Relaxed point defects in BeTe (P42/mnm)

Each is one defect in a periodic cell, named by the atoms that it adds and removes. Nearby atoms may have rearranged, and its site needn't be the most stable one. Unless it was free, the lattice is the bulk crystal's, which may come from another functional.

One interstitial H atom (Be24HTe24, charge +1), loosely relaxed in r2SCAN+rVV10:
49
Lattice="6.8511 6.8511 0 -6.8511 6.8511 0 0 0 12.0113" pbc="T T T"
Te -2.157 4.734 0
Te 4.689 4.74 -0.001
Be 2.351 5.122 -0.001
Te -4.694 8.659 0.001
Te 2.116 8.933 0.001
Be -2.222 9.141 0.003
Be 4.582 9.111 0.002
Be 2.236 11.398 0.002
Te 1.257 5.538 2.039
Be -1.218 5.702 1.997
Be 5.655 5.676 2.027
Be 1.14 8.031 2.021
Te 5.527 8.144 2.006
Te -1.315 8.172 2.007
Te 1.258 12.313 2.018
Be -5.746 7.904 2.085
Be 2.254 4.552 4.02
Te -2.149 4.733 4
Te 4.697 4.726 4.018
Te -4.735 8.936 4.005
Te 2.118 8.94 4.021
Be -2.274 9.111 4.018
Be 4.576 9.115 4.011
Be 2.246 11.398 4.028
Te -1.307 1.313 6.005
Te 1.269 5.503 6.006
Be -1.19 5.68 6.006
Be 5.666 5.698 6.007
Be -5.705 7.985 6.007
Be 1.149 7.971 6.006
Te -1.308 8.146 6.006
Te 1.271 12.37 6.006
Be 2.255 4.552 7.991
Te -2.149 4.731 8.012
Te 4.698 4.725 7.996
Te -4.734 8.936 8.009
Te 2.12 8.938 7.992
Be -2.274 9.11 7.995
Be 4.578 9.113 8.002
Be 2.246 11.396 7.983
Be -5.744 7.9 9.928
Te 1.257 5.54 9.973
Be -1.219 5.703 10.015
Be 5.657 5.677 9.984
Be 1.139 8.033 9.992
Te 5.528 8.146 10.01
Te -1.317 8.173 10.009
Te 1.259 12.31 9.996
H 1.494 3.384 12.004

One interstitial H atom (Be24HTe24, charge -1), relaxed in r2SCAN+rVV10:
49
Lattice="6.8511 6.8511 0 -6.8511 6.8511 0 0 0 12.0113" pbc="T T T"
Te -2.32 4.879 0.009
Te -4.573 8.855 0.014
Be -2.207 2.373 0.066
Be 2.167 4.508 0.066
Te -1.153 1.502 2.004
Te 1.107 5.375 2.004
Be 5.529 5.925 2.004
Be -2.163 6.274 2.004
H -3.445 6.863 2.005
Be -4.724 7.456 2.004
Be 1.278 7.803 2.006
Te -1.095 8.445 2.004
Te 1.052 12.141 2.004
Be -2.207 2.373 3.942
Be 2.167 4.507 3.94
Te -2.32 4.878 3.997
Te 4.596 4.918 4.018
Te 2.216 8.807 4.018
Te -4.574 8.853 3.996
Be -2.15 9.303 4.03
Be 2.108 11.276 4.026
Te -1.192 1.472 5.989
Te 1.151 5.408 5.988
Be -1.299 5.808 5.985
Be 5.563 5.841 6.018
Be -5.593 7.925 5.985
Be 1.246 7.89 6.019
Te -1.188 8.294 6.017
Te 1.148 12.29 6.013
Be -2.167 2.384 8.01
Be 2.123 4.498 8.01
Te -2.258 4.87 8.008
Te 4.573 4.875 8.009
Te -4.636 8.864 8.009
Te 2.234 8.861 8.008
Be -2.189 9.233 8.011
Be 2.145 11.354 8.009
Te -1.19 1.472 10.03
Te 1.15 5.411 10.03
Be -1.299 5.808 10.032
Be 5.564 5.841 9.999
Be -5.592 7.926 10.035
Be 1.248 7.892 10.002
Te -1.186 8.294 10.003
Te 1.148 12.292 10.006
Te 4.596 4.919 12.001
Te 2.216 8.808 12.005
Be -2.149 9.304 11.99
Be 2.108 11.277 11.992

One interstitial H atom (Be48HTe48, atomic moments summing to 0.6 μB), relaxed in r2SCAN+rVV10:
97
Lattice="-13.7021 0 0 0 -13.7021 0 -6.8511 -6.8511 12.0113" pbc="T T T"
Te -4.694 -11.601 0
Be -9.056 -11.452 0.001
Be -2.229 -11.426 0.002
H -12.033 -10.147 0
Te -9.052 -8.993 -0.001
Te -2.115 -8.957 0
Be -11.483 -8.829 -0.001
Te -11.589 -4.751 -0.001
Te -4.748 -4.75 0
Be -9.123 -4.573 0.001
Be -2.289 -4.565 0.002
Te -8.999 -2.101 0.001
Te -2.149 -2.108 0.001
Be -12.523 -12.676 2.037
Be -5.652 -12.563 2.002
Te -8.104 -12.382 2.019
Te -1.269 -12.397 1.995
Te -5.57 -8.181 1.991
Be -8.043 -8.022 1.985
Be -1.176 -7.977 2.006
Be -5.699 -5.714 2.003
Be -12.56 -5.644 2.036
Te -8.163 -5.549 1.999
Te -1.322 -5.51 1.999
Te -12.45 -1.426 2.04
Te -5.565 -1.329 1.998
Be -1.198 -1.167 2.012
Be -8.026 -1.147 2.002
Te -12.424 -8.083 2.06
Te -15.855 -15.807 4.019
Te -8.989 -15.814 4.004
Te -11.563 -11.606 3.984
Te -4.703 -11.606 4.002
Be -15.942 -11.431 3.995
Be -9.101 -11.431 4.009
Be -11.444 -9.129 4.001
Be -4.602 -9.134 3.994
Te -15.841 -8.959 3.996
Te -8.985 -8.965 4.005
Te -11.567 -4.751 4.039
Te -4.729 -4.753 4.003
Be -15.972 -4.572 4.008
Be -9.106 -4.583 4.008
Be -11.448 -2.308 4.041
Be -4.61 -2.288 4
Te -12.41 -15.019 6.016
Te -5.571 -15.044 5.999
Be -8.031 -14.861 6.009
Be -14.874 -14.849 6.011
Be -12.529 -12.551 5.997
Be -5.683 -12.575 5.991
Te -14.99 -12.382 6.003
Te -8.147 -12.393 6.013
Te -12.424 -8.194 6.009
Te -5.56 -8.169 5.994
Be -14.883 -8.01 6.005
Be -8.024 -7.999 6.002
Be -12.535 -5.726 6.019
Be -5.677 -5.702 6.012
Te -14.998 -5.542 6.002
Te -8.137 -5.531 6.012
Be -11.453 -15.985 8.016
Be -4.594 -15.979 8.008
Te -15.837 -15.816 8.007
Te -8.99 -15.808 8.019
Te -11.583 -11.602 8.006
Te -4.717 -11.599 7.972
Be -15.958 -11.432 8.006
Be -9.122 -11.424 8.006
Be -4.596 -9.156 7.97
Be -11.462 -9.138 8.009
Te -15.839 -8.962 8.012
Te -9.004 -8.957 7.996
Te -11.556 -4.755 8.006
Te -4.712 -4.754 8.025
Be -15.952 -4.58 8.005
Be -9.092 -4.578 8.018
Te -19.273 -14.932 9.95
Te -14.954 -19.232 9.995
Te -8.119 -19.244 10.018
Te -12.423 -15.033 10.018
Be -14.894 -14.871 10.026
Be -8.025 -14.828 10.008
Be -12.548 -12.565 10.007
Be -5.711 -12.494 9.974
Te -15.01 -12.396 10.014
Te -8.175 -12.363 10.016
Te -19.303 -8.274 9.97
Te -12.413 -8.177 10.01
Be -14.875 -7.997 10.012
Be -8.05 -8.016 10.001
Be -19.374 -5.823 9.97
Be -12.502 -5.71 10.008
Te -18.243 -18.978 12.008
Be -11.433 -15.982 12.01
Be -18.314 -9.146 12.01
Be -11.459 -9.136 12.01
